Relaxed structures from a DFT study of gaseous SnCl3(OMe); name: trichloro(methoxo)tin

They can include metastable forms and fragments. An ion may have rearranged or come apart. Learned potentials proposed many of the starting structures.

The neutral form of SnCl3(OMe) (1 C, 3 Cl, 3 H, 1 O and 1 Sn atoms, singlet), relaxed in ωB97X-D3(BJ):
9
pbc="F F F"
Sn -0.677 1.177 -0.025
Cl 0.901 2.247 -1.286
Cl -2.28 0.352 -1.43
Cl -1.596 2.609 1.479
C 0.753 -1.316 0.211
O 0.137 -0.265 0.954
H 1.579 -0.942 -0.405
H 1.152 -2.03 0.934
H 0.031 -1.832 -0.431

The cation of SnCl3(OMe) (1 C, 3 Cl, 3 H, 1 O and 1 Sn atoms, charge +1, doublet), relaxed in ωB97X-D3(BJ):
9
pbc="F F F"
Sn -0.888 1.361 -0.295
Cl 1.01 1.92 -1.355
Cl -2.616 0.743 -1.571
Cl -1.288 2.357 1.664
C 0.823 -1.257 0.274
O -0.354 -0.594 0.455
H 1.573 -0.725 -0.309
H 1.178 -1.555 1.285
H 0.561 -2.252 -0.149

The anion of SnCl3(OMe) (1 C, 3 Cl, 3 H, 1 O and 1 Sn atoms, charge -1, doublet), relaxed in ωB97X-D3(BJ):
9
pbc="F F F"
Sn -0.701 1.394 -0.104
Cl 1.316 1.842 -1.519
Cl -2.271 0.093 -1.446
Cl -1.734 2.365 1.935
C 0.697 -1.17 0.195
O 0.091 -0.116 0.901
H 1.55 -0.827 -0.405
H 1.062 -1.907 0.921
H -0.011 -1.674 -0.477
